Relaxed structures from a DFT study of NiCp adsorbed on Al/Ni-terminated NiAl(110) precovered with 1.8 Ni(Cp) per nm²

They can include metastable forms and reference structures, such as a clean host or a free molecule. Learned potentials proposed many of the starting structures, and made any amorphous part.

A slab (Al56C20H20Ni60), relaxed in rev-vdW-DF2 with the first 56 atoms held:
156
Lattice="14.112 0 0 -4.704 11.6418 0 0 0 22.5" pbc="T T F"
Ni 0 0 6
Ni 7.056 0 6
Al 4.704 0.832 6
Al 11.76 0.832 6
Ni 2.352 1.663 6
Ni 9.408 1.663 6
Al 0 2.495 6
Al 7.056 2.495 6
Ni 4.704 3.326 6
Ni 11.76 3.326 6
Al 2.352 4.158 6
Al 9.408 4.158 6
Ni 0 4.989 6
Ni 7.056 4.989 6
Al -2.352 5.821 6
Al 4.704 5.821 6
Ni 2.352 6.652 6
Ni 9.408 6.652 6
Al 0 7.484 6
Al 7.056 7.484 6
Ni -2.352 8.316 6
Ni 4.704 8.316 6
Al 2.352 9.147 6
Al 9.408 9.147 6
Ni 0 9.979 6
Ni 7.056 9.979 6
Al -2.352 10.81 6
Al 4.704 10.81 6
Ni 3.528 0 8.037
Ni 10.584 0 8.037
Al 1.176 0.832 8.037
Al 8.232 0.832 8.037
Ni 5.88 1.663 8.037
Ni 12.936 1.663 8.037
Al 3.528 2.495 8.037
Al 10.584 2.495 8.037
Ni 1.176 3.326 8.037
Ni 8.232 3.326 8.037
Al -1.176 4.158 8.037
Al 5.88 4.158 8.037
Ni 3.528 4.989 8.037
Ni 10.584 4.989 8.037
Al 1.176 5.821 8.037
Al 8.232 5.821 8.037
Ni -1.176 6.652 8.037
Ni 5.88 6.652 8.037
Al 3.528 7.484 8.037
Al 10.584 7.484 8.037
Ni 1.176 8.316 8.037
Ni 8.232 8.316 8.037
Al -1.176 9.147 8.037
Al 5.88 9.147 8.037
Ni -3.528 9.979 8.037
Ni 3.528 9.979 8.037
Al 1.176 10.81 8.037
Al 8.232 10.81 8.037
Al 4.708 0.843 10.038
Al 11.764 0.843 10.037
Al -0.004 2.482 10.036
Al 7.052 2.482 10.037
Ni 0.03 4.99 10.049
Ni 7.085 4.99 10.049
Al -2.328 5.837 10.025
Al 4.727 5.837 10.025
Ni 2.338 6.627 10.047
Ni 9.394 6.627 10.046
Al 0.001 7.484 10.038
Al 7.056 7.483 10.038
Ni -2.337 8.34 10.047
Ni 4.718 8.34 10.047
Al 2.33 9.13 10.026
Al 9.385 9.13 10.025
Ni -0.028 9.977 10.05
Ni 7.027 9.977 10.049
Ni 2.352 1.662 10.092
Ni 9.408 1.662 10.092
Ni 4.691 3.327 10.058
Ni 11.747 3.327 10.058
Al 2.356 4.144 10.126
Al 9.412 4.144 10.125
Al -2.355 10.823 10.124
Al 4.7 10.823 10.124
Ni -4.69 11.639 10.059
Ni 2.365 11.64 10.059
Ni 3.643 0.133 12.022
Ni 10.7 0.134 12.02
Ni 5.881 1.661 11.974
Ni 12.937 1.661 11.973
Ni 1.059 3.186 12.019
Ni 8.116 3.187 12.021
Ni 3.679 5.084 11.983
Ni 10.736 5.084 11.982
Ni -1.128 6.684 11.965
Ni 5.927 6.683 11.965
Ni 1.13 8.281 11.966
Ni 8.186 8.281 11.965
Ni -3.676 9.884 11.981
Ni 3.381 9.884 11.983
Al 3.528 7.483 12.136
Al 10.584 7.483 12.134
Al -1.153 4.164 12.166
Al 5.903 4.163 12.167
Al 1.203 5.777 12.245
Al 8.258 5.777 12.245
Al -1.201 9.188 12.246
Al 5.856 9.188 12.244
Al 1.155 10.801 12.167
Al 8.21 10.801 12.166
Al 1.201 0.744 12.319
Al 8.258 0.743 12.321
Al 3.504 2.578 12.313
Al 10.56 2.579 12.315
Ni 2.337 4.245 13.784
Ni 9.396 4.249 13.785
Ni -2.339 10.713 13.792
Ni 4.724 10.714 13.792
H 8.918 6.716 15.247
H -1.759 8.239 15.209
H 5.399 8.26 15.206
H 1.823 6.7 15.254
H 2.842 9.154 15.314
H 9.83 9.225 15.31
C -2.036 9.284 15.341
C 5.085 9.294 15.338
C 3.377 5.084 15.429
C 10.448 5.077 15.428
C 2.065 5.645 15.364
H 4.311 5.636 15.355
H 11.391 5.614 15.352
C 9.145 5.658 15.361
C -3.366 9.802 15.408
C 3.737 9.764 15.409
C 1.122 4.577 15.49
C 8.186 4.604 15.489
H 0.038 4.676 15.481
H 7.104 4.72 15.48
H -0.042 10.313 15.501
C -1.128 10.378 15.502
C 5.953 10.421 15.498
H 7.041 10.396 15.492
C 1.849 3.359 15.634
C 8.895 3.375 15.637
C 3.247 3.671 15.6
C 10.297 3.667 15.602
C -3.282 11.213 15.615
C 3.77 11.178 15.618
H 0.575 0.244 15.73
H 7.605 0.179 15.735
H 4.072 2.97 15.703
H 11.113 2.955 15.709
C -1.895 11.568 15.671
C 5.144 11.582 15.671
H 3.214 0.92 15.826
H 10.217 0.947 15.826
H 1.41 2.374 15.752
H 8.44 2.397 15.757

A slab (Al56C20H20Ni60), relaxed in rev-vdW-DF2 with the first 56 atoms held:
156
Lattice="14.112 0 0 -4.704 11.6418 0 0 0 22.5" pbc="T T F"
Ni 0 0 6
Ni 7.056 0 6
Al 4.704 0.832 6
Al 11.76 0.832 6
Ni 2.352 1.663 6
Ni 9.408 1.663 6
Al 0 2.495 6
Al 7.056 2.495 6
Ni 4.704 3.326 6
Ni 11.76 3.326 6
Al 2.352 4.158 6
Al 9.408 4.158 6
Ni 0 4.989 6
Ni 7.056 4.989 6
Al -2.352 5.821 6
Al 4.704 5.821 6
Ni 2.352 6.652 6
Ni 9.408 6.652 6
Al 0 7.484 6
Al 7.056 7.484 6
Ni -2.352 8.316 6
Ni 4.704 8.316 6
Al 2.352 9.147 6
Al 9.408 9.147 6
Ni 0 9.979 6
Ni 7.056 9.979 6
Al -2.352 10.81 6
Al 4.704 10.81 6
Ni 3.528 0 8.037
Ni 10.584 0 8.037
Al 1.176 0.832 8.037
Al 8.232 0.832 8.037
Ni 5.88 1.663 8.037
Ni 12.936 1.663 8.037
Al 3.528 2.495 8.037
Al 10.584 2.495 8.037
Ni 1.176 3.326 8.037
Ni 8.232 3.326 8.037
Al -1.176 4.158 8.037
Al 5.88 4.158 8.037
Ni 3.528 4.989 8.037
Ni 10.584 4.989 8.037
Al 1.176 5.821 8.037
Al 8.232 5.821 8.037
Ni -1.176 6.652 8.037
Ni 5.88 6.652 8.037
Al 3.528 7.484 8.037
Al 10.584 7.484 8.037
Ni 1.176 8.316 8.037
Ni 8.232 8.316 8.037
Al -1.176 9.147 8.037
Al 5.88 9.147 8.037
Ni -3.528 9.979 8.037
Ni 3.528 9.979 8.037
Al 1.176 10.81 8.037
Al 8.232 10.81 8.037
Al 4.708 0.843 10.036
Al 11.764 0.843 10.036
Al -0.004 2.482 10.035
Al 7.051 2.482 10.035
Ni 0.029 4.99 10.049
Ni 7.085 4.989 10.049
Al -2.33 5.837 10.026
Al 4.726 5.836 10.027
Ni 2.338 6.628 10.047
Ni 9.394 6.627 10.047
Al 0 7.484 10.039
Al 7.057 7.483 10.038
Ni -2.338 8.34 10.047
Ni 4.718 8.339 10.047
Al 2.331 9.131 10.028
Al 9.386 9.13 10.026
Ni -0.028 9.978 10.05
Ni 7.028 9.977 10.049
Ni 2.352 1.663 10.092
Ni 9.407 1.662 10.092
Ni 4.691 3.327 10.059
Ni 11.747 3.328 10.058
Al 2.356 4.145 10.124
Al 9.412 4.144 10.125
Al -2.355 10.823 10.124
Al 4.7 10.823 10.123
Ni -4.69 11.64 10.059
Ni 2.366 11.64 10.06
Ni 3.645 0.137 12.019
Ni 10.697 0.133 12.017
Ni 5.881 1.662 11.974
Ni 12.937 1.662 11.972
Ni 1.061 3.188 12.016
Ni 8.113 3.184 12.018
Ni 3.675 5.081 11.987
Ni 10.733 5.084 11.985
Ni -1.13 6.685 11.965
Ni 5.927 6.682 11.965
Ni 1.13 8.284 11.965
Ni 8.187 8.281 11.965
Ni -3.674 9.885 11.984
Ni 3.385 9.887 11.986
Al 3.528 7.483 12.136
Al 10.584 7.483 12.139
Al -1.153 4.165 12.165
Al 5.902 4.164 12.167
Al 1.201 5.78 12.24
Al 8.259 5.777 12.247
Al -1.201 9.189 12.245
Al 5.856 9.186 12.238
Al 1.155 10.802 12.168
Al 8.21 10.802 12.165
Al 1.201 0.745 12.317
Al 8.259 0.742 12.327
Al 3.503 2.581 12.321
Al 10.56 2.578 12.31
Ni 2.323 4.249 13.789
Ni 9.39 4.237 13.783
Ni -2.332 10.722 13.789
Ni 4.737 10.711 13.795
H 1.76 6.721 15.213
H 5.384 8.222 15.161
H -1.648 8.283 15.222
C 2.004 5.669 15.343
H 8.787 6.659 15.275
H 9.907 9.174 15.338
C -1.961 9.318 15.346
C 5.104 9.263 15.314
H -0.021 4.693 15.421
C 3.317 5.114 15.449
C 10.396 5.095 15.439
C 9.065 5.612 15.375
H 4.251 5.668 15.392
H 11.311 5.679 15.374
H 2.858 9.185 15.358
C -3.31 9.787 15.421
C 3.772 9.769 15.432
H 7.093 10.306 15.424
C 8.159 4.51 15.487
C 1.062 4.598 15.46
H 7.072 4.571 15.473
C -1.094 10.447 15.49
H -0.006 10.423 15.477
C 6.007 10.363 15.462
C 8.927 3.317 15.622
C 1.791 3.385 15.64
C 3.187 3.703 15.636
C 10.314 3.677 15.595
C -3.277 11.202 15.616
H 0.558 0.205 15.732
H 8.523 2.315 15.726
H 11.162 3.002 15.694
C 3.852 11.178 15.657
C 5.237 11.543 15.673
C -1.904 11.608 15.656
H 7.708 0.199 15.812
H 10.344 0.896 15.83
H 3.169 0.977 15.796
H 1.352 2.4 15.762
H 4.013 3.009 15.773

A slab (Al56C20H20Ni60), relaxed in rev-vdW-DF2 with the first 56 atoms held:
156
Lattice="14.112 0 0 -4.704 11.6418 0 0 0 22.5" pbc="T T F"
Ni 0 0 6
Ni 7.056 0 6
Al 4.704 0.832 6
Al 11.76 0.832 6
Ni 2.352 1.663 6
Ni 9.408 1.663 6
Al 0 2.495 6
Al 7.056 2.495 6
Ni 4.704 3.326 6
Ni 11.76 3.326 6
Al 2.352 4.158 6
Al 9.408 4.158 6
Ni 0 4.989 6
Ni 7.056 4.989 6
Al -2.352 5.821 6
Al 4.704 5.821 6
Ni 2.352 6.652 6
Ni 9.408 6.652 6
Al 0 7.484 6
Al 7.056 7.484 6
Ni -2.352 8.316 6
Ni 4.704 8.316 6
Al 2.352 9.147 6
Al 9.408 9.147 6
Ni 0 9.979 6
Ni 7.056 9.979 6
Al -2.352 10.81 6
Al 4.704 10.81 6
Ni 3.528 0 8.037
Ni 10.584 0 8.037
Al 1.176 0.832 8.037
Al 8.232 0.832 8.037
Ni 5.88 1.663 8.037
Ni 12.936 1.663 8.037
Al 3.528 2.495 8.037
Al 10.584 2.495 8.037
Ni 1.176 3.326 8.037
Ni 8.232 3.326 8.037
Al -1.176 4.158 8.037
Al 5.88 4.158 8.037
Ni 3.528 4.989 8.037
Ni 10.584 4.989 8.037
Al 1.176 5.821 8.037
Al 8.232 5.821 8.037
Ni -1.176 6.652 8.037
Ni 5.88 6.652 8.037
Al 3.528 7.484 8.037
Al 10.584 7.484 8.037
Ni 1.176 8.316 8.037
Ni 8.232 8.316 8.037
Al -1.176 9.147 8.037
Al 5.88 9.147 8.037
Ni -3.528 9.979 8.037
Ni 3.528 9.979 8.037
Al 1.176 10.81 8.037
Al 8.232 10.81 8.037
Ni 0.01 0.007 10.048
Al 4.699 0.835 10.019
Al -0.009 2.483 10.045
Ni 11.763 3.328 10.04
Al 9.422 4.171 10.04
Al 4.717 5.825 10.009
Ni -2.326 8.319 10.048
Al 9.408 9.146 9.999
Ni 7.072 0.013 10.057
Al 11.756 0.83 10.056
Ni 2.342 1.664 10.091
Ni 9.399 1.664 10.069
Al 7.055 2.504 10.111
Ni 4.706 3.329 10.087
Al 2.349 4.145 10.114
Ni 0.008 4.986 10.069
Ni 7.067 4.984 10.089
Al -2.347 5.822 10.058
Ni 2.337 6.639 10.059
Ni 9.397 6.645 10.052
Al 0.003 7.477 10.061
Al 7.051 7.476 10.072
Ni 4.718 8.336 10.051
Al 2.351 9.148 10.062
Ni -0.015 9.961 10.057
Ni 7.029 9.971 10.051
Al -2.353 10.812 10.08
Al 4.701 10.818 10.06
Ni 8.296 8.357 11.936
Ni 3.579 0.068 11.972
Ni 5.753 1.614 11.996
Ni 12.938 1.642 11.987
Ni 1.056 3.212 12.024
Ni 8.348 3.432 12.002
Ni 10.582 5.01 11.988
Ni 3.675 5.05 11.969
Ni 5.835 6.586 11.983
Ni -1.159 6.655 11.984
Ni 1.157 8.296 11.983
Ni -3.613 9.918 11.953
Ni 3.548 10.001 11.982
Ni 5.865 11.635 11.983
Al 3.523 7.514 12.141
Al 1.188 10.787 12.148
Al 8.21 10.822 12.146
Al 8.207 0.872 12.242
Al 10.616 2.492 12.175
Al -1.204 4.159 12.193
Al 1.197 5.777 12.236
Al 10.609 7.471 12.154
Al 1.185 0.754 12.321
Al 3.465 2.573 12.323
Al 5.951 4.087 12.345
Al 8.218 5.888 12.328
Al 5.886 9.118 12.277
Al -1.194 9.168 12.276
Ni 7.121 2.405 13.831
Ni 2.342 4.284 13.807
Ni 7.056 7.575 13.827
Ni -2.344 10.722 13.814
H 9.13 0.651 15.035
H 3.121 6.779 15.052
H 4.062 0.837 15.194
C 8.33 1.358 15.247
H 0.5 6.106 15.167
H 9.452 8.284 15.172
H 7.43 10.103 15.153
H 9.405 3.331 15.321
C 1.341 5.429 15.31
C 2.726 5.787 15.26
C 7.337 9.032 15.329
H -0.075 9.84 15.349
C 3.342 0.046 15.373
H 6.524 0.032 15.405
C 8.478 2.77 15.418
C 8.402 8.078 15.353
C -1.063 10.291 15.43
C 1.927 0.201 15.538
C 6.953 1.03 15.459
C 3.494 4.618 15.54
H 1.369 1.132 15.554
C 1.257 4.037 15.622
H 4.576 4.547 15.551
C 7.843 6.795 15.628
C 6.115 8.334 15.579
H 5.125 8.78 15.639
C -2.291 9.584 15.619
C 7.197 3.308 15.745
H 0.339 3.466 15.734
H 8.413 5.876 15.738
H -2.391 8.504 15.709
C -3.345 10.543 15.689
C 6.257 2.234 15.771
C 2.587 3.541 15.778
C 6.428 6.953 15.761
H 9.715 10.337 15.853
H 5.206 2.324 16.027
H 6.977 4.344 15.974
H 5.706 6.177 15.995
H 2.864 2.537 16.076

A slab (Al56C20H20Ni60), relaxed in rev-vdW-DF2 with the first 56 atoms held:
156
Lattice="14.112 0 0 -4.704 11.6418 0 0 0 22.5" pbc="T T F"
Ni 0 0 6
Ni 7.056 0 6
Al 4.704 0.832 6
Al 11.76 0.832 6
Ni 2.352 1.663 6
Ni 9.408 1.663 6
Al 0 2.495 6
Al 7.056 2.495 6
Ni 4.704 3.326 6
Ni 11.76 3.326 6
Al 2.352 4.158 6
Al 9.408 4.158 6
Ni 0 4.989 6
Ni 7.056 4.989 6
Al -2.352 5.821 6
Al 4.704 5.821 6
Ni 2.352 6.652 6
Ni 9.408 6.652 6
Al 0 7.484 6
Al 7.056 7.484 6
Ni -2.352 8.316 6
Ni 4.704 8.316 6
Al 2.352 9.147 6
Al 9.408 9.147 6
Ni 0 9.979 6
Ni 7.056 9.979 6
Al -2.352 10.81 6
Al 4.704 10.81 6
Ni 3.528 0 8.037
Ni 10.584 0 8.037
Al 1.176 0.832 8.037
Al 8.232 0.832 8.037
Ni 5.88 1.663 8.037
Ni 12.936 1.663 8.037
Al 3.528 2.495 8.037
Al 10.584 2.495 8.037
Ni 1.176 3.326 8.037
Ni 8.232 3.326 8.037
Al -1.176 4.158 8.037
Al 5.88 4.158 8.037
Ni 3.528 4.989 8.037
Ni 10.584 4.989 8.037
Al 1.176 5.821 8.037
Al 8.232 5.821 8.037
Ni -1.176 6.652 8.037
Ni 5.88 6.652 8.037
Al 3.528 7.484 8.037
Al 10.584 7.484 8.037
Ni 1.176 8.316 8.037
Ni 8.232 8.316 8.037
Al -1.176 9.147 8.037
Al 5.88 9.147 8.037
Ni -3.528 9.979 8.037
Ni 3.528 9.979 8.037
Al 1.176 10.81 8.037
Al 8.232 10.81 8.037
Al 11.78 0.846 10.025
Ni 4.736 3.344 10.048
Al 2.342 4.138 10.029
Ni 9.407 6.652 10.034
Al 7.058 7.499 10.037
Al 2.333 9.129 10.032
Ni 0.028 0.011 10.06
Ni 7.068 0.004 10.053
Al 4.709 0.837 10.051
Ni 2.334 1.634 10.057
Ni 9.4 1.654 10.056
Al 0.009 2.484 10.057
Al 7.07 2.498 10.056
Ni 11.781 3.345 10.054
Al 9.413 4.158 10.059
Ni -0.023 4.974 10.051
Ni 7.055 4.991 10.064
Al 4.713 5.832 10.113
Al 11.754 5.829 10.055
Ni 2.368 6.647 10.058
Al -0.001 7.477 10.051
Ni -2.345 8.327 10.065
Ni 4.695 8.314 10.091
Al 9.403 9.152 10.053
Ni -0.027 9.97 10.06
Ni 7.027 9.98 10.052
Al -2.362 10.813 10.088
Al 4.689 10.801 10.124
Ni 3.537 0.051 11.994
Ni 10.698 0.094 11.974
Ni 12.982 1.633 11.986
Ni 5.923 1.685 11.967
Ni 1.203 3.259 11.984
Ni 8.232 3.321 11.983
Ni 3.428 4.914 11.975
Ni 10.595 5.001 11.983
Ni -1.179 6.656 11.969
Ni 5.993 6.767 12.014
Ni 1.168 8.285 11.979
Ni 8.206 8.333 11.974
Ni 3.376 9.825 12.014
Ni -3.592 9.986 12.014
Al 3.548 2.476 12.126
Al 10.602 2.523 12.146
Al 1.152 5.798 12.149
Al 1.148 10.819 12.149
Al 8.249 0.791 12.25
Al -1.171 4.159 12.239
Al 5.88 4.194 12.239
Al 8.259 5.825 12.186
Al 10.566 7.492 12.171
Al -1.184 9.143 12.242
Al 8.24 10.813 12.15
Al 3.559 7.384 12.349
Al 5.835 9.225 12.296
Al 1.181 0.825 12.68
Ni 4.763 5.707 13.818
Ni 4.658 10.867 13.768
Ni -0.142 2.703 13.922
Ni -2.201 10.635 13.895
H -1.484 5.114 14.937
H 5.909 3.312 15.041
H -1.166 8.169 15.072
H 3.24 3.722 15.211
C -0.978 4.192 15.217
C 5.419 4.263 15.243
H 0.348 10.399 15.245
H 11.496 0.276 15.33
C -1.53 9.171 15.291
C 9.269 0.555 15.415
H 9.146 1.635 15.355
H 11.445 2.724 15.367
C 4.009 4.476 15.36
H 1.168 4.823 15.367
C -0.727 10.351 15.399
C 5.802 11.483 15.421
C 12.508 2.931 15.462
C 0.422 4.04 15.466
C 6.073 5.512 15.49
H 7.147 5.683 15.474
C 5.51 10.088 15.526
C 3.505 11.241 15.51
H 2.444 11.474 15.534
H 10.371 8.867 15.565
H 3.533 9.005 15.641
H 6.252 9.295 15.567
C -2.884 9.537 15.568
C 4.085 9.939 15.575
C 3.794 5.85 15.69
C -1.58 11.441 15.745
C 5.072 6.486 15.771
H 3.444 0.826 15.903
C -0.597 2.009 15.873
C 0.658 2.693 15.878
H 2.834 6.327 15.873
C -2.914 10.934 15.856
H 5.252 7.52 16.037
H -3.793 11.503 16.134
H 13.342 0.979 16.171
H 1.614 2.274 16.177
